Relaxed structures: Pd3NiSe4

One point defect at a time was put into Pd3NiSe4: Ni vacancy; Se vacancy; Ni interstitial. The perfect cell has 32 atoms. Its lattice was held, and the atoms relaxed.

Pd3NiSe4 (P42/m), relaxed in r2SCAN:
{"group": "P4_2/m", "cell": {"a": 6.718, "c": 6.877}, "sites": [["Ni", "2c", 0, 0.5, 0], ["Pd", "2e", 0, 0, 0.25], ["Pd", "4j", 0.2609, 0.5404, 0.5], ["Se", "8k", 0.181, 0.3195, 0.2244]]}

Pd3NiSe4 (P42/m), relaxed in PBEsol:
{"group": "P4_2/m", "cell": {"a": 6.644, "c": 6.831}, "sites": [["Ni", "2c", 0, 0.5, 0], ["Pd", "2e", 0, 0, 0.25], ["Pd", "4j", 0.2627, 0.537, 0.5], ["Se", "8k", 0.1821, 0.3188, 0.2237]]}

Pd3NiSe4 (P42/m), relaxed in r2SCAN+rVV10:
{"group": "P4_2/m", "cell": {"a": 6.685, "c": 6.852}, "sites": [["Ni", "2c", 0, 0.5, 0], ["Pd", "2e", 0, 0, 0.25], ["Pd", "4j", 0.2618, 0.5397, 0.5], ["Se", "8k", 0.1814, 0.3193, 0.2248]]}

A neutral Ni vacancy in Pd3NiSe4 (P42/m), 32-atom cell, relaxed in r2SCAN:
{"group": "C2/m", "cell": {"a": 13.436, "b": 13.753, "c": 9.501, "beta": 135.0}, "sites": [["Ni", "2c", 0, 0, 0.5], ["Ni", "4g", 0, 0.2502, 0], ["Pd", "4i", 0.1088, 0, 0.2589], ["Pd", "4i", 0.1096, 0.5, 0.2611], ["Pd", "8j", 0.1512, 0.2506, 0.5352], ["Pd", "8j", 0.2468, 0.3726, 0.9966], ["Se", "8j", 0.0006, 0.3881, 0.3207], ["Se", "8j", 0.0014, 0.1123, 0.6828], ["Se", "8j", 0.181, 0.362, 0.1826], ["Se", "8j", 0.1816, 0.1377, 0.1827]]}

A neutral Ni vacancy in Pd3NiSe4 (P42/m), 32-atom cell, relaxed in PBEsol:
{"group": "C2/m", "cell": {"a": 13.288, "b": 13.661, "c": 9.396, "beta": 135.0}, "sites": [["Ni", "2c", 0, 0, 0.5], ["Ni", "4g", 0, 0.2514, 0], ["Pd", "4i", 0.1103, 0, 0.2585], ["Pd", "4i", 0.1133, 0.5, 0.2697], ["Pd", "8j", 0.1517, 0.2495, 0.5325], ["Pd", "8j", 0.2461, 0.3722, 0.9951], ["Se", "8j", 0.0012, 0.3879, 0.3254], ["Se", "8j", 0.002, 0.1117, 0.6845], ["Se", "8j", 0.1812, 0.3632, 0.1838], ["Se", "8j", 0.1815, 0.1391, 0.183]]}

A neutral Ni vacancy in Pd3NiSe4 (P42/m), 32-atom cell, relaxed in r2SCAN+rVV10:
{"group": "C2/m", "cell": {"a": 13.37, "b": 13.705, "c": 9.454, "beta": 135.0}, "sites": [["Ni", "2c", 0, 0, 0.5], ["Ni", "4g", 0, 0.2506, 0], ["Pd", "4i", 0.1095, 0, 0.2596], ["Pd", "4i", 0.1108, 0.5, 0.2647], ["Pd", "8j", 0.1516, 0.2502, 0.5349], ["Pd", "8j", 0.2466, 0.3728, 0.9959], ["Se", "8j", 0.0008, 0.3881, 0.3231], ["Se", "8j", 0.0016, 0.1124, 0.6833], ["Se", "8j", 0.181, 0.3628, 0.1828], ["Se", "8j", 0.1816, 0.1379, 0.1828]]}

A neutral Se vacancy in Pd3NiSe4 (P42/m), 32-atom cell, relaxed in r2SCAN:
31
Lattice="-6.7179 6.7179 0 -6.7179 -6.7179 0 6.7179 0 6.8766" pbc="T T T"
Ni -6.716 -3.358 0.003
Pd -9.784 -1.816 0.004
Pd -10.407 1.825 0.034
Pd -3.633 1.772 0.002
Se -1.206 -2.148 1.525
Se -7.889 -2.163 1.579
Pd 0.001 -0.015 1.649
Se -5.5 2.156 1.558
Pd -6.725 0.017 1.729
Se -4.589 -1.251 1.87
Se -2.115 1.199 1.871
Se -8.89 1.26 1.884
Se -4.575 5.522 1.864
Ni -3.41 -6.662 3.417
Pd -1.738 -3.61 3.441
Pd -4.953 -3.105 3.424
Ni -3.358 -0.024 3.422
Pd -1.688 3.036 3.444
Pd -4.972 3.651 3.448
Se -2.156 -5.495 4.98
Se -4.561 -1.236 4.966
Se 2.142 -1.195 4.978
Se -2.197 1.195 5.004
Pd -6.706 0.011 5.188
Pd -0.019 -0.008 5.205
Se -1.203 -2.166 5.347
Se 1.216 2.146 5.319
Se -1.204 4.564 5.321
Se -5.521 2.17 5.397
Pd 3.627 -1.784 6.865
Ni 0.018 3.372 6.873

A neutral Se vacancy in Pd3NiSe4 (P42/m), 32-atom cell, relaxed in PBEsol:
31
Lattice="-6.644 6.644 0 -6.644 -6.644 0 6.644 0 6.8306" pbc="T T T"
Pd -9.693 -1.858 0.012
Pd -10.297 1.833 0.045
Ni -6.584 -3.39 0.071
Se -1.181 -2.077 1.509
Pd 0.023 0.06 1.516
Se -5.437 2.138 1.537
Se -7.799 -2.158 1.58
Pd -6.662 0.02 1.696
Se -4.533 5.481 1.837
Se -4.559 -1.252 1.854
Se -2.097 1.196 1.858
Se -8.785 1.282 1.871
Ni -3.384 -6.554 3.385
Pd -1.68 -3.527 3.421
Pd -4.951 -3.126 3.354
Ni -3.321 -0.051 3.397
Pd -1.681 3.01 3.44
Pd -4.935 3.613 3.417
Se -2.119 -5.416 4.936
Se -4.513 -1.279 4.917
Se 2.109 -1.17 4.936
Se -2.187 1.164 4.988
Pd -6.621 0.001 5.165
Pd -0.029 -0.018 5.26
Se -5.442 2.135 5.343
Se 1.192 2.113 5.282
Se -1.204 4.52 5.293
Se -1.155 -2.181 5.37
Pd 3.562 -1.769 6.818
Pd 3.07 1.786 6.826
Ni 0.024 3.354 6.825

A neutral Se vacancy in Pd3NiSe4 (P42/m), 32-atom cell, relaxed in r2SCAN+rVV10:
31
Lattice="-6.6848 6.6848 0 -6.6848 -6.6848 0 6.6848 0 6.8524" pbc="T T T"
Ni -6.668 -3.375 0.034
Pd -9.738 -1.828 0.006
Pd -10.38 1.816 0.054
Se -1.184 -2.107 1.524
Se -7.854 -2.161 1.586
Pd 0.023 0.036 1.605
Se -5.471 2.148 1.552
Pd -6.695 0.016 1.719
Se -4.57 -1.25 1.853
Se -2.108 1.202 1.862
Se -8.845 1.268 1.877
Se -4.551 5.506 1.85
Ni -3.392 -6.618 3.405
Pd -1.716 -3.576 3.429
Pd -4.939 -3.122 3.374
Ni -3.342 -0.036 3.409
Pd -1.702 3.022 3.444
Pd -4.947 3.637 3.435
Se -4.541 -1.263 4.937
Se -2.138 -5.459 4.961
Se 2.13 -1.184 4.964
Se -2.201 1.181 5.005
Pd -6.669 0.003 5.159
Pd -0.024 -0.012 5.215
Se -1.181 -2.171 5.349
Se 1.203 2.13 5.289
Se -1.203 4.543 5.3
Se -5.492 2.152 5.371
Pd 3.611 -1.77 6.841
Pd 3.072 1.775 6.849
Ni 0.022 3.364 6.846

A neutral Ni interstitial in Pd3NiSe4 (P42/m), 32-atom cell, relaxed in r2SCAN:
{"group": "I-4", "cell": {"a": 9.501, "c": 13.753}, "sites": [["Ni", "2d", 0, 0.5, 0.75], ["Ni", "8g", 0.2483, 0.2486, 0.8743], ["Pd", "2a", 0, 0, 0], ["Pd", "2b", 0, 0, 0.5], ["Pd", "4e", 0, 0, 0.2492], ["Pd", "8g", 0.1001, 0.36, 0.1254], ["Pd", "8g", 0.1116, 0.3422, 0.6199], ["Se", "8g", 0.068, 0.75, 0.2376], ["Se", "8g", 0.0695, 0.7522, 0.0147], ["Se", "8g", 0.0702, 0.747, 0.7374], ["Se", "8g", 0.0717, 0.7517, 0.512]]}

A neutral Ni interstitial in Pd3NiSe4 (P42/m), 32-atom cell, relaxed in PBEsol:
{"group": "I-4", "cell": {"a": 9.396, "c": 13.661}, "sites": [["Ni", "2b", 0, 0, 0.5], ["Ni", "8g", 0.2481, 0.2512, 0.8758], ["Pd", "2c", 0, 0.5, 0.25], ["Pd", "2d", 0, 0.5, 0.75], ["Pd", "4f", 0, 0.5, 0.5008], ["Pd", "8g", 0.1015, 0.8629, 0.875], ["Pd", "8g", 0.1147, 0.8411, 0.3705], ["Se", "8g", 0.0665, 0.2495, 0.9872], ["Se", "8g", 0.0685, 0.2518, 0.7647], ["Se", "8g", 0.0701, 0.2481, 0.4869], ["Se", "8g", 0.0709, 0.2517, 0.263]]}

A neutral Ni interstitial in Pd3NiSe4 (P42/m), 32-atom cell, relaxed in r2SCAN+rVV10:
{"group": "I-4", "cell": {"a": 9.454, "c": 13.705}, "sites": [["Ni", "2b", 0, 0, 0.5], ["Ni", "8g", 0.2485, 0.7486, 0.6242], ["Pd", "2c", 0, 0.5, 0.25], ["Pd", "2d", 0, 0.5, 0.75], ["Pd", "4f", 0, 0.5, 0.5007], ["Pd", "8g", 0.0999, 0.8613, 0.8753], ["Pd", "8g", 0.1123, 0.8414, 0.3701], ["Se", "8g", 0.0676, 0.2497, 0.9878], ["Se", "8g", 0.0693, 0.252, 0.7644], ["Se", "8g", 0.0702, 0.2476, 0.4876], ["Se", "8g", 0.0713, 0.2516, 0.262]]}
